Relaxed structures from a DFT study of Cl on S's site in free-standing monolayer 1T-PtS2

They can include metastable forms and reference structures, such as a clean host or a free molecule. Learned potentials proposed many of the starting structures, and made any amorphous part.

A slab (ClPt25S49, charge +2, net moment 1 μB), relaxed in r2SCAN+rVV10:
75
Lattice="17.6178 0 0 -8.8089 15.2574 0 0 0 18" pbc="T T F"
S 5.262 1.011 7.646
S 8.801 1.018 7.642
S 12.345 1.012 7.641
S 7.034 4.065 7.631
S 10.586 4.062 7.616
S -1.751 7.113 7.647
S 1.751 7.115 7.646
S 5.279 7.118 7.633
S 8.811 7.119 7.625
S 12.345 7.113 7.621
S -3.526 10.177 7.646
S 0.002 10.17 7.646
S 3.522 10.169 7.629
S 7.045 10.179 7.632
S 10.567 10.187 7.632
S -5.292 13.245 7.649
S -1.766 13.223 7.635
S 5.284 13.236 7.644
S 1.753 1.022 7.692
S 15.864 1.021 7.691
S 3.464 4.037 7.691
S 14.155 4.035 7.678
S 0.001 4.062 7.696
S 1.763 13.22 7.653
S 8.807 13.29 7.693
Pt 3.52 0.002 8.92
Pt 10.569 0.001 8.874
Pt 1.783 3.065 8.939
Pt 5.282 3.05 8.89
Pt 8.814 3.061 8.867
Pt 12.339 3.054 8.878
Pt 15.833 3.065 8.933
Pt 0.002 6.107 8.913
Pt 3.522 6.108 8.891
Pt 7.046 6.099 8.877
Pt 10.581 6.093 8.874
Pt 14.095 6.098 8.88
Pt -1.762 9.154 8.88
Pt 1.766 9.153 8.887
Pt 5.285 9.155 8.876
Pt 8.809 9.158 8.881
Pt 12.33 9.151 8.873
Pt -7.046 12.211 8.893
Pt -3.53 12.215 8.884
Pt -0.003 12.207 8.883
Pt 3.527 12.199 8.882
Pt 7.04 12.205 8.891
Pt 8.808 15.233 8.94
Pt -1.772 15.255 8.884
Pt 5.283 15.256 8.911
S 7.052 2.046 10.115
S 10.578 2.047 10.113
S 5.292 5.089 10.125
S 8.814 5.091 10.115
S 12.332 5.085 10.133
S -3.53 8.127 10.118
S 0 8.149 10.138
S 3.535 8.135 10.125
S 7.05 8.133 10.123
S 10.57 8.129 10.103
S -5.294 11.182 10.122
S -1.767 11.19 10.124
S 1.764 11.186 10.131
S 5.293 11.18 10.126
S 8.807 11.184 10.125
S -3.524 14.242 10.148
S -0.004 14.246 10.12
S 3.514 14.236 10.136
S 3.539 2.033 10.176
S 14.074 2.033 10.164
S -1.77 5.103 10.167
S 1.77 5.105 10.17
S -7.039 14.229 10.178
S 7.033 14.226 10.168
Cl -0.001 2.037 10.384

A slab (ClPt25S49, charge +1), relaxed in r2SCAN+rVV10:
75
Lattice="17.6178 0 0 -8.8089 15.2574 0 0 0 18" pbc="T T F"
S 8.809 1.01 7.639
S 7.035 4.062 7.626
S 10.582 4.062 7.626
S 5.273 7.114 7.626
S 8.809 7.121 7.615
S 12.344 7.114 7.626
S -3.517 10.176 7.64
S 3.517 10.176 7.639
S 7.047 10.185 7.626
S 10.571 10.185 7.626
S 1.756 1.021 7.691
S 5.275 1.009 7.653
S 12.342 1.009 7.654
S 15.862 1.021 7.691
S 3.465 4.035 7.688
S 14.152 4.035 7.688
S 0 4.062 7.691
S -1.75 7.116 7.654
S 1.749 7.116 7.653
S 0 10.173 7.656
S -5.284 13.236 7.654
S -1.761 13.223 7.656
S 1.761 13.223 7.656
S 5.283 13.236 7.654
S 8.809 13.291 7.689
Pt 7.048 0.001 8.894
Pt 10.57 0.001 8.894
Pt 1.783 3.064 8.936
Pt 5.283 3.053 8.887
Pt 8.809 3.053 8.872
Pt 12.334 3.053 8.887
Pt 15.834 3.064 8.936
Pt -3.524 6.101 8.887
Pt 0 6.107 8.918
Pt 3.524 6.101 8.887
Pt 7.047 6.103 8.866
Pt 10.57 6.103 8.866
Pt -5.286 9.154 8.872
Pt -1.763 9.155 8.894
Pt 1.762 9.155 8.894
Pt 5.286 9.154 8.872
Pt 8.809 9.155 8.866
Pt -7.049 12.207 8.887
Pt -3.524 12.205 8.894
Pt 0 12.206 8.9
Pt 3.523 12.205 8.894
Pt 7.049 12.207 8.887
Pt 8.809 15.233 8.937
Pt -5.282 15.255 8.918
Pt 5.281 15.256 8.918
S 7.047 2.049 10.12
S 10.57 2.049 10.12
S 5.295 5.092 10.129
S 8.809 5.092 10.109
S 12.322 5.092 10.129
S -3.536 8.13 10.121
S 0 8.145 10.149
S 3.536 8.13 10.12
S 7.052 8.135 10.109
S 10.565 8.135 10.109
S -5.298 11.182 10.121
S -1.767 11.186 10.141
S 1.767 11.186 10.14
S 5.298 11.182 10.12
S 8.809 11.177 10.129
S -3.517 14.237 10.149
S 0 14.247 10.14
S 3.517 14.237 10.149
S 3.54 2.035 10.171
S 14.077 2.035 10.171
S -1.771 5.101 10.171
S 1.77 5.101 10.171
S -7.039 14.226 10.171
S 7.039 14.226 10.171
Cl 0.001 2.036 10.385

A slab (ClPt25S49, net moment 1 μB), relaxed in r2SCAN+rVV10:
75
Lattice="17.6178 0 0 -8.8089 15.2574 0 0 0 18" pbc="T T F"
S 13.963 4.144 7.478
S 5.279 1.006 7.643
S 8.809 1.013 7.595
S 12.355 1.007 7.594
S 7.026 4.071 7.595
S 10.538 4.075 7.56
S -1.742 7.106 7.593
S 1.766 7.105 7.63
S 5.267 7.112 7.614
S 8.785 7.134 7.582
S 12.311 7.145 7.56
S -3.52 10.174 7.595
S 0.013 10.165 7.607
S 3.526 10.171 7.614
S 7.045 10.192 7.614
S 10.558 10.188 7.595
S -5.278 13.235 7.643
S -1.753 13.218 7.614
S 1.774 13.216 7.607
S 5.3 13.227 7.63
S 1.782 1.006 7.726
S 15.922 1.009 7.695
S 0.04 4.016 7.695
S 3.456 4.028 7.69
S 8.81 13.303 7.69
Pt 10.581 0.002 8.838
Pt 8.804 3.053 8.832
Pt 12.319 3.067 8.798
Pt 15.815 3.075 8.812
Pt 7.041 6.104 8.845
Pt 10.558 6.111 8.808
Pt 14.075 6.107 8.798
Pt -1.758 9.145 8.838
Pt -5.288 9.158 8.831
Pt 8.805 9.159 8.845
Pt 14.106 0.008 8.874
Pt 5.291 3.046 8.876
Pt -0.001 6.089 8.874
Pt 3.52 6.094 8.882
Pt 1.765 9.148 8.861
Pt 5.285 9.155 8.856
Pt -7.039 12.204 8.875
Pt -3.511 12.197 8.862
Pt 0.01 12.2 8.853
Pt 3.53 12.207 8.861
Pt 7.053 12.213 8.882
Pt -5.258 15.242 8.93
Pt -1.747 15.251 8.862
Pt 1.803 3.038 8.976
Pt -8.776 15.229 8.977
S 12.315 5.096 10.041
S 7.062 2.035 10.098
S 10.575 2.042 10.07
S 14.078 2.078 10.059
S -1.807 5.078 10.059
S 5.299 5.084 10.118
S 8.812 5.089 10.071
S -3.528 8.13 10.07
S -0.008 8.138 10.098
S 3.532 8.133 10.104
S 7.051 8.135 10.095
S 10.57 8.134 10.07
S -5.278 11.176 10.098
S -1.751 11.173 10.093
S 1.768 11.185 10.101
S 5.293 11.184 10.104
S 8.818 11.178 10.117
S -3.481 14.216 10.133
S 0.019 14.239 10.093
S 3.52 14.247 10.098
S 3.593 2.016 10.191
S 1.759 5.103 10.163
S -6.996 14.189 10.191
S 7.031 14.234 10.163
Cl 0.271 1.877 10.522

A slab (ClPt25S49, net moment 1 μB), relaxed in r2SCAN+rVV10:
75
Lattice="17.6178 0 0 -8.8089 15.2574 0 0 0 18" pbc="T T F"
S 3.653 4.14 7.478
S 5.264 1.004 7.591
S 8.811 1.01 7.592
S 12.342 1.003 7.642
S 7.08 4.072 7.556
S 10.594 4.067 7.592
S -1.763 7.101 7.629
S 1.743 7.102 7.593
S 5.308 7.141 7.556
S 8.835 7.131 7.576
S 12.354 7.108 7.611
S -3.524 10.167 7.609
S -0.011 10.162 7.603
S 3.521 10.172 7.591
S 7.061 10.187 7.59
S 10.575 10.189 7.609
S -5.299 13.226 7.627
S -1.772 13.213 7.603
S 1.756 13.216 7.611
S 5.281 13.233 7.641
S 1.698 1.008 7.697
S 15.839 1.004 7.727
S -0.037 4.013 7.699
S 14.165 4.025 7.691
S 8.809 13.301 7.689
Pt 7.039 -0.001 8.834
Pt 8.815 3.05 8.828
Pt 1.806 3.073 8.817
Pt 5.3 3.064 8.796
Pt 3.545 6.105 8.797
Pt 7.061 6.107 8.803
Pt 10.578 6.101 8.841
Pt 1.76 9.143 8.835
Pt 5.29 9.155 8.827
Pt 8.814 9.156 8.839
Pt -0.008 12.197 8.848
Pt 3.514 0.005 8.873
Pt 12.329 3.043 8.876
Pt -3.518 6.092 8.881
Pt 0.003 6.087 8.876
Pt -1.763 9.146 8.857
Pt -5.283 9.152 8.851
Pt -7.051 12.21 8.878
Pt -3.529 12.204 8.856
Pt 3.512 12.194 8.859
Pt 7.041 12.202 8.873
Pt 1.749 15.248 8.859
Pt 5.26 15.239 8.93
Pt 15.816 3.035 8.979
Pt 8.778 15.225 8.977
S 5.305 5.094 10.038
S 7.045 2.039 10.067
S 10.557 2.032 10.096
S 3.544 2.074 10.06
S 1.81 5.078 10.061
S 8.807 5.086 10.066
S 12.319 5.082 10.116
S -3.53 8.132 10.101
S 0.009 8.137 10.097
S 3.53 8.128 10.067
S 7.05 8.131 10.065
S 10.568 8.132 10.089
S -5.291 11.181 10.099
S -1.766 11.183 10.097
S 1.753 11.171 10.089
S 5.28 11.172 10.095
S 8.802 11.174 10.113
S -3.517 14.243 10.095
S -0.017 14.236 10.089
S 3.482 14.212 10.132
S 14.025 2.013 10.193
S -1.758 5.102 10.165
S -7.028 14.23 10.162
S 6.998 14.185 10.191
Cl -0.269 1.877 10.522

A slab (ClPt25S49, net moment 1 μB), relaxed in r2SCAN+rVV10:
75
Lattice="17.6178 0 0 -8.8089 15.2574 0 0 0 18" pbc="T T F"
S 3.659 4.147 7.481
S 5.268 1.01 7.598
S 8.813 1.015 7.596
S 12.344 1.008 7.641
S 7.083 4.078 7.561
S 10.596 4.074 7.592
S -1.759 7.11 7.63
S 1.747 7.11 7.596
S 5.311 7.148 7.561
S 8.837 7.138 7.58
S 12.356 7.116 7.612
S -3.52 10.175 7.615
S -0.007 10.169 7.61
S 3.525 10.177 7.597
S 7.064 10.192 7.595
S 10.578 10.196 7.614
S -5.294 13.231 7.634
S -1.769 13.219 7.611
S 1.758 13.221 7.616
S 5.284 13.238 7.643
S 1.703 1.013 7.699
S 15.842 1.009 7.724
S -0.033 4.019 7.697
S 14.167 4.032 7.687
S 8.813 13.305 7.691
Pt 7.042 0.005 8.842
Pt 1.808 3.078 8.819
Pt 5.304 3.07 8.802
Pt 8.819 3.056 8.831
Pt 3.548 6.111 8.801
Pt 7.065 6.114 8.808
Pt 10.581 6.107 8.842
Pt 1.763 9.148 8.841
Pt 5.294 9.161 8.833
Pt 8.818 9.162 8.844
Pt 3.517 0.011 8.879
Pt 12.332 3.049 8.873
Pt -3.515 6.098 8.879
Pt 0.006 6.093 8.876
Pt -5.28 9.158 8.856
Pt -1.759 9.152 8.863
Pt -7.048 12.216 8.884
Pt -3.525 12.21 8.865
Pt -0.005 12.204 8.856
Pt 3.516 12.2 8.864
Pt 7.044 12.207 8.876
Pt 5.263 15.245 8.929
Pt 1.753 15.254 8.862
Pt 15.819 3.042 8.975
Pt 8.782 15.231 8.977
S 5.309 5.1 10.043
S 7.049 2.046 10.073
S 10.562 2.039 10.097
S 3.546 2.081 10.064
S 1.812 5.083 10.063
S 8.812 5.092 10.069
S 12.323 5.087 10.114
S -3.527 8.136 10.103
S 0.013 8.141 10.101
S 3.534 8.134 10.073
S 7.054 8.137 10.071
S 10.572 8.137 10.093
S -5.288 11.186 10.106
S -1.762 11.188 10.105
S 1.757 11.177 10.096
S 5.284 11.179 10.1
S 8.805 11.18 10.118
S -0.012 14.243 10.096
S 3.487 14.22 10.134
S -3.514 14.25 10.103
S 14.029 2.02 10.189
S -1.755 5.106 10.162
S -7.027 14.237 10.166
S 7.001 14.193 10.191
Cl -0.265 1.882 10.519

A slab (ClPt25S49, charge +1), relaxed in HSE06:
75
Lattice="17.6268 0 0 -8.8134 15.2653 0 0 0 18" pbc="T T F"
S 7.039 4.063 7.649
S 10.588 4.063 7.649
S 5.275 7.118 7.649
S 8.814 7.124 7.636
S 12.352 7.118 7.649
S 7.05 10.191 7.649
S 10.577 10.191 7.649
S 1.758 1.02 7.72
S 5.278 1.009 7.682
S 8.813 1.009 7.665
S 12.349 1.009 7.681
S 15.869 1.021 7.719
S 3.465 4.036 7.714
S 14.162 4.036 7.714
S 0 4.066 7.719
S -1.75 7.12 7.681
S 1.75 7.12 7.681
S -3.518 10.182 7.666
S 0 10.178 7.684
S 3.518 10.182 7.665
S -5.286 13.243 7.682
S -1.762 13.229 7.684
S 1.762 13.229 7.684
S 5.286 13.243 7.681
S 8.813 13.299 7.714
Pt 7.052 0 8.901
Pt 10.575 0 8.901
Pt 1.784 3.066 8.949
Pt 5.287 3.054 8.892
Pt 8.813 3.054 8.874
Pt 12.339 3.054 8.892
Pt 15.843 3.066 8.949
Pt -3.526 6.105 8.892
Pt 0 6.112 8.926
Pt 3.526 6.106 8.892
Pt 7.051 6.106 8.866
Pt 10.576 6.106 8.866
Pt -5.289 9.159 8.875
Pt -1.763 9.16 8.901
Pt 1.763 9.16 8.901
Pt 5.289 9.159 8.874
Pt 8.814 9.159 8.866
Pt -7.052 12.212 8.893
Pt -3.525 12.211 8.901
Pt 0 12.212 8.908
Pt 3.525 12.211 8.901
Pt 7.052 12.212 8.892
Pt 8.813 15.24 8.949
Pt -5.284 15.263 8.927
Pt 5.284 15.263 8.926
S 7.051 2.052 10.104
S 10.575 2.052 10.104
S 5.3 5.096 10.111
S 8.813 5.096 10.089
S 12.327 5.095 10.112
S -3.539 8.134 10.105
S 3.54 8.134 10.104
S 7.057 8.138 10.089
S 10.57 8.138 10.09
S 0 8.15 10.136
S -5.301 11.186 10.105
S -1.768 11.192 10.127
S 1.768 11.192 10.127
S 5.301 11.186 10.104
S 8.813 11.181 10.112
S -3.518 14.243 10.136
S 3.518 14.244 10.135
S 0 14.254 10.127
S 3.545 2.037 10.157
S 14.083 2.037 10.156
S -1.774 5.104 10.157
S 1.774 5.105 10.157
S -7.043 14.23 10.157
S 7.043 14.23 10.156
Cl 0 2.035 10.364

A slab (ClPt25S49, net moment 1 μB), relaxed in HSE06:
75
Lattice="17.6268 0 0 -8.8134 15.2653 0 0 0 18" pbc="T T F"
S 13.967 4.148 7.491
S 8.812 1.013 7.611
S 12.361 1.006 7.612
S 7.028 4.073 7.611
S 10.541 4.078 7.573
S -1.742 7.111 7.612
S 5.267 7.117 7.633
S 8.786 7.14 7.596
S 12.315 7.15 7.572
S -3.522 10.18 7.611
S 0.014 10.17 7.626
S 3.527 10.176 7.635
S 7.046 10.198 7.633
S 10.563 10.195 7.611
S -1.755 13.225 7.632
S 1.775 13.221 7.626
S 1.784 1.005 7.749
S 5.28 1.006 7.662
S 15.933 1.003 7.72
S 0.047 4.019 7.719
S 3.457 4.031 7.709
S 1.767 7.109 7.652
S -5.281 13.243 7.662
S 5.303 13.233 7.652
S 8.813 13.31 7.709
Pt 10.585 0.002 8.835
Pt 8.808 3.055 8.825
Pt 12.32 3.07 8.791
Pt 15.821 3.078 8.813
Pt 7.044 6.108 8.841
Pt 10.561 6.115 8.8
Pt 14.077 6.114 8.791
Pt -1.759 9.151 8.834
Pt 8.809 9.164 8.84
Pt 12.335 9.163 8.825
Pt 14.112 0.008 8.875
Pt 5.294 3.047 8.874
Pt -0.002 6.093 8.875
Pt 3.522 6.099 8.883
Pt 1.765 9.154 8.861
Pt 5.287 9.16 8.856
Pt -7.043 12.21 8.874
Pt -3.512 12.203 8.859
Pt 0.01 12.207 8.85
Pt 3.531 12.213 8.861
Pt 7.055 12.219 8.883
Pt -5.259 15.249 8.931
Pt -1.748 15.259 8.859
Pt 1.807 3.037 8.986
Pt -8.778 15.235 8.986
S 10.576 2.043 10.045
S 14.077 2.081 10.034
S -1.814 5.088 10.034
S 8.816 5.092 10.043
S 12.318 5.1 10.011
S -3.532 8.137 10.045
S 10.575 8.137 10.043
S 7.065 2.037 10.073
S 1.762 5.106 10.144
S 5.304 5.087 10.095
S -0.01 8.144 10.077
S 3.533 8.138 10.083
S 7.056 8.139 10.071
S -5.282 11.181 10.073
S -1.753 11.179 10.069
S 1.767 11.192 10.08
S 5.295 11.19 10.084
S 8.823 11.182 10.095
S -3.481 14.222 10.112
S 0.018 14.247 10.07
S 7.034 14.239 10.144
S 3.519 14.255 10.077
S 3.6 2.017 10.171
S -6.998 14.192 10.17
Cl 0.291 1.869 10.509

A slab (ClPt25S49, charge -1, net moment 2 μB), relaxed in r2SCAN+rVV10:
75
Lattice="17.6178 0 0 -8.8089 15.2574 0 0 0 18" pbc="T T F"
S 3.641 4.128 7.402
S 13.971 4.128 7.403
S 5.257 1.007 7.511
S 8.805 1.019 7.485
S 12.353 1.007 7.512
S 7.06 4.073 7.468
S 10.551 4.073 7.468
S -1.768 7.11 7.469
S 1.761 7.11 7.469
S 5.3 7.136 7.463
S 8.806 7.134 7.471
S 12.312 7.136 7.464
S -3.535 10.175 7.481
S -0.004 10.169 7.471
S 3.528 10.175 7.481
S 7.054 10.185 7.49
S 10.557 10.185 7.49
S -5.298 13.23 7.534
S -1.771 13.22 7.487
S 1.764 13.22 7.487
S 5.291 13.23 7.534
S 1.703 0.991 7.642
S 15.907 0.991 7.643
S -0.004 4.008 7.559
S 8.805 13.298 7.589
Pt 5.291 3.058 8.721
Pt 8.805 3.051 8.731
Pt 12.32 3.058 8.722
Pt -0.004 6.091 8.723
Pt 3.532 6.101 8.703
Pt 7.048 6.106 8.714
Pt 10.563 6.107 8.715
Pt 14.079 6.102 8.704
Pt -1.765 9.147 8.714
Pt 1.758 9.147 8.714
Pt 5.284 9.157 8.728
Pt 8.805 9.156 8.736
Pt 12.327 9.157 8.728
Pt -3.524 12.202 8.745
Pt -0.004 12.201 8.724
Pt 3.516 12.202 8.745
Pt -1.766 15.256 8.734
Pt 1.759 15.256 8.734
Pt 1.782 3.059 8.756
Pt 15.828 3.059 8.759
Pt -7.046 12.202 8.777
Pt 7.039 12.202 8.777
Pt -5.289 15.254 8.803
Pt 5.282 15.254 8.804
Pt 8.805 15.203 8.928
S 7.043 2.028 9.984
S 10.568 2.028 9.984
S 3.543 2.066 9.995
S 14.067 2.066 9.997
S -1.785 5.093 9.953
S 1.778 5.093 9.952
S 5.291 5.093 9.956
S 8.805 5.087 9.965
S 12.319 5.093 9.957
S -3.523 8.133 9.963
S -0.003 8.139 9.956
S 3.516 8.133 9.962
S 7.042 8.134 9.972
S 10.569 8.134 9.972
S -5.277 11.176 9.995
S -1.757 11.177 9.97
S 1.75 11.177 9.97
S 5.27 11.176 9.995
S 8.805 11.172 10.011
S -3.497 14.229 10.004
S -0.004 14.235 9.971
S 3.49 14.228 10.005
S -6.997 14.185 10.094
S 6.99 14.185 10.094
Cl -0.007 1.679 10.598

A slab (ClPt25S49, charge -1), relaxed in r2SCAN+rVV10:
75
Lattice="17.6178 0 0 -8.8089 15.2574 0 0 0 18" pbc="T T F"
S 14.001 4.113 7.325
S 5.245 1.01 7.443
S 8.808 1.023 7.411
S 12.373 1.01 7.437
S 0.004 4.032 7.43
S 3.581 4.093 7.36
S 7.064 4.062 7.401
S 10.543 4.063 7.396
S -1.767 7.124 7.354
S 1.769 7.124 7.36
S 5.303 7.127 7.373
S 8.804 7.119 7.387
S 12.306 7.132 7.364
S -3.535 10.185 7.38
S 0.001 10.184 7.371
S 3.535 10.185 7.385
S 7.058 10.178 7.391
S 10.555 10.176 7.386
S -5.298 13.238 7.449
S -1.769 13.232 7.402
S 1.771 13.232 7.402
S 5.3 13.238 7.45
S 8.808 13.302 7.501
S 1.688 0.992 7.578
S 15.942 0.994 7.576
Pt -1.76 3.092 8.62
Pt 1.759 3.087 8.641
Pt 12.348 3.057 8.646
Pt -0.001 6.11 8.605
Pt 3.523 6.103 8.614
Pt 7.045 6.1 8.637
Pt 10.568 6.101 8.631
Pt 14.089 6.105 8.601
Pt -1.764 9.157 8.609
Pt 1.763 9.157 8.613
Pt 5.287 9.156 8.63
Pt 8.807 9.151 8.641
Pt 12.328 9.156 8.625
Pt 0.001 12.21 8.634
Pt 7.041 0.003 8.657
Pt 10.578 0.005 8.655
Pt 14.113 0.001 8.727
Pt 8.807 3.048 8.664
Pt 5.266 3.054 8.657
Pt -3.522 12.207 8.654
Pt 3.524 12.209 8.656
Pt 7.044 12.197 8.684
Pt 10.575 12.195 8.681
Pt -5.299 15.254 8.733
Pt 8.814 15.189 8.885
S -1.764 5.107 9.842
S -0.002 8.149 9.85
S 7.038 2.032 9.91
S 10.579 2.033 9.906
S 3.509 2.065 9.934
S 14.114 2.076 9.914
S 1.754 5.109 9.857
S 5.277 5.096 9.879
S 8.808 5.091 9.892
S 12.338 5.098 9.867
S -3.518 8.135 9.855
S 3.516 8.135 9.86
S 7.042 8.134 9.88
S 10.575 8.134 9.876
S -5.273 11.169 9.897
S -1.754 11.179 9.874
S 1.754 11.181 9.877
S 5.274 11.17 9.899
S 8.81 11.164 9.914
S -3.499 14.228 9.923
S 0.001 14.24 9.887
S 3.503 14.233 9.92
S -6.988 14.156 10.023
S 6.995 14.165 10.02
Cl 0.041 1.528 10.675

A slab (ClPt25S49, charge -1), relaxed in r2SCAN+rVV10:
75
Lattice="17.6178 0 0 -8.8089 15.2574 0 0 0 18" pbc="T T F"
S 13.729 4.28 7.328
S 8.806 1.015 7.649
S 12.365 1.001 7.621
S 10.506 4.083 7.583
S -1.732 7.1 7.621
S 8.763 7.146 7.64
S 12.287 7.169 7.583
S -3.523 10.175 7.649
S 5.283 1.003 7.729
S 7.017 4.076 7.662
S 1.783 7.097 7.696
S 5.263 7.111 7.696
S 0.027 10.159 7.653
S 3.536 10.164 7.682
S 7.044 10.195 7.696
S 10.549 10.194 7.662
S -5.274 13.233 7.73
S -1.746 13.214 7.669
S 1.786 13.206 7.653
S 5.316 13.216 7.697
S 1.803 0.994 7.835
S 15.965 1.002 7.779
S 0.067 3.981 7.778
S 3.457 4.02 7.783
S 8.818 13.305 7.784
Pt 12.309 3.078 8.792
Pt 15.844 3.059 8.842
Pt 10.552 6.114 8.837
Pt 14.06 6.11 8.792
Pt 10.592 0.003 8.874
Pt 14.118 0.018 8.918
Pt 8.8 3.052 8.887
Pt -0.004 6.073 8.918
Pt 7.04 6.103 8.919
Pt -1.754 9.135 8.874
Pt 1.768 9.142 8.921
Pt -5.29 9.162 8.887
Pt 5.287 9.154 8.936
Pt 8.805 9.161 8.919
Pt -3.499 12.189 8.928
Pt 0.02 12.194 8.902
Pt 3.538 12.206 8.921
Pt -1.735 15.244 8.928
Pt 5.301 3.039 8.963
Pt 3.52 6.088 8.966
Pt -7.028 12.199 8.964
Pt 7.058 12.216 8.967
Pt -5.24 15.231 9.03
Pt 1.821 3.022 9.084
Pt -8.754 15.221 9.083
S 14.083 2.118 10.036
S -1.84 5.054 10.036
S 12.316 5.095 10.032
S 10.589 2.036 10.111
S 8.821 5.084 10.121
S -3.516 8.121 10.111
S -0.014 8.129 10.141
S 10.578 8.127 10.121
S -1.737 11.161 10.143
S 0.037 14.233 10.143
S 3.523 14.257 10.141
S 7.069 2.015 10.183
S 1.748 5.102 10.238
S 5.306 5.078 10.203
S 3.528 8.133 10.18
S 7.054 8.133 10.174
S -5.257 11.18 10.183
S 1.77 11.184 10.158
S 5.291 11.187 10.18
S 8.826 11.175 10.203
S -3.452 14.199 10.214
S 7.027 14.244 10.238
S 3.625 1.999 10.3
S -6.966 14.171 10.301
Cl 0.384 1.815 10.672

A slab (ClPt25S49, charge -1, net moment 2 μB), relaxed in HSE06:
75
Lattice="17.6268 0 0 -8.8134 15.2653 0 0 0 18" pbc="T T F"
S 3.651 4.133 7.403
S 13.976 4.133 7.403
S 5.263 1.009 7.517
S 8.813 1.021 7.486
S 12.364 1.008 7.517
S 7.07 4.076 7.471
S 10.557 4.076 7.471
S -1.767 7.115 7.47
S 1.767 7.115 7.47
S 5.309 7.143 7.465
S 8.813 7.14 7.472
S 12.318 7.142 7.465
S -3.534 10.182 7.481
S 0 10.175 7.469
S 3.534 10.182 7.481
S 7.061 10.191 7.494
S 10.566 10.191 7.493
S -5.299 13.237 7.539
S -1.77 13.228 7.488
S 1.769 13.228 7.488
S 5.298 13.237 7.539
S 0 4.012 7.567
S 8.813 13.303 7.594
S 1.704 0.985 7.657
S 15.922 0.985 7.658
Pt 1.788 3.061 8.747
Pt 5.301 3.062 8.704
Pt 8.813 3.053 8.713
Pt 12.325 3.062 8.704
Pt 15.838 3.061 8.748
Pt 0 6.096 8.704
Pt 3.541 6.11 8.683
Pt 7.057 6.111 8.696
Pt 10.57 6.111 8.696
Pt 14.086 6.11 8.683
Pt -5.29 9.162 8.709
Pt -1.763 9.154 8.693
Pt 1.763 9.154 8.693
Pt 5.29 9.162 8.709
Pt 8.813 9.162 8.718
Pt -3.522 12.209 8.727
Pt 0 12.208 8.703
Pt 3.521 12.209 8.727
Pt -1.763 15.264 8.716
Pt 1.763 15.264 8.716
Pt -7.046 12.208 8.761
Pt 7.046 12.208 8.761
Pt -5.287 15.262 8.791
Pt 5.287 15.262 8.792
Pt 8.813 15.206 8.929
S 7.054 2.028 9.946
S 10.573 2.028 9.946
S -1.786 5.104 9.913
S 1.786 5.104 9.913
S 5.299 5.097 9.917
S 8.813 5.091 9.928
S 12.328 5.098 9.917
S -3.522 8.143 9.923
S 0 8.148 9.915
S 3.521 8.143 9.923
S 7.049 8.139 9.933
S 10.578 8.139 9.933
S -1.753 11.184 9.93
S 1.753 11.184 9.93
S 0 14.242 9.931
S 3.557 2.068 9.96
S 14.07 2.067 9.961
S -5.276 11.182 9.956
S 5.276 11.182 9.956
S 8.813 11.177 9.975
S -3.491 14.235 9.968
S 3.491 14.235 9.968
S -6.993 14.185 10.062
S 6.993 14.185 10.062
Cl -0.001 1.645 10.597

A slab (ClPt25S49, charge -1), relaxed in HSE06:
75
Lattice="17.6268 0 0 -8.8134 15.2653 0 0 0 18" pbc="T T F"
S 3.647 4.13 7.392
S 13.979 4.131 7.391
S 5.261 1.008 7.505
S 8.813 1.021 7.473
S 12.366 1.008 7.505
S 7.07 4.075 7.458
S 10.557 4.075 7.458
S -1.767 7.115 7.455
S 1.767 7.115 7.455
S 5.309 7.141 7.45
S 8.813 7.138 7.458
S 12.318 7.141 7.45
S -3.535 10.182 7.467
S 0 10.176 7.455
S 3.535 10.182 7.467
S 7.061 10.19 7.479
S 10.566 10.19 7.479
S -5.299 13.238 7.527
S -1.77 13.228 7.475
S 1.77 13.228 7.475
S 5.299 13.238 7.527
S 0 4.012 7.554
S 8.814 13.304 7.582
S 1.702 0.985 7.651
S 15.925 0.985 7.65
Pt 1.789 3.063 8.734
Pt 5.3 3.061 8.692
Pt 8.813 3.052 8.7
Pt 12.327 3.061 8.691
Pt 15.838 3.063 8.732
Pt 0 6.096 8.69
Pt 3.541 6.11 8.669
Pt 7.056 6.111 8.682
Pt 10.57 6.111 8.682
Pt 14.086 6.11 8.669
Pt -5.291 9.161 8.694
Pt -1.763 9.154 8.678
Pt 1.763 9.154 8.678
Pt 5.29 9.161 8.694
Pt 8.813 9.161 8.704
Pt -7.046 12.207 8.748
Pt -3.522 12.209 8.713
Pt 0 12.208 8.689
Pt 3.522 12.209 8.713
Pt 7.046 12.207 8.748
Pt -1.763 15.263 8.703
Pt 1.763 15.264 8.703
Pt -5.288 15.261 8.781
Pt 5.288 15.261 8.781
Pt 8.813 15.204 8.925
S 7.054 2.028 9.933
S 10.573 2.028 9.933
S 3.555 2.068 9.95
S 14.072 2.068 9.949
S -1.786 5.105 9.899
S 1.785 5.105 9.9
S 5.298 5.098 9.904
S 8.813 5.091 9.914
S 12.328 5.098 9.903
S -3.521 8.143 9.908
S 0 8.149 9.901
S 3.521 8.143 9.909
S 7.049 8.139 9.919
S 10.578 8.139 9.919
S -5.276 11.18 9.942
S -1.753 11.183 9.915
S 1.753 11.183 9.915
S 5.276 11.18 9.942
S 0 14.241 9.918
S 8.813 11.175 9.962
S -3.491 14.234 9.955
S 3.491 14.234 9.955
S -6.992 14.181 10.052
S 6.992 14.182 10.052
Cl 0.001 1.626 10.609
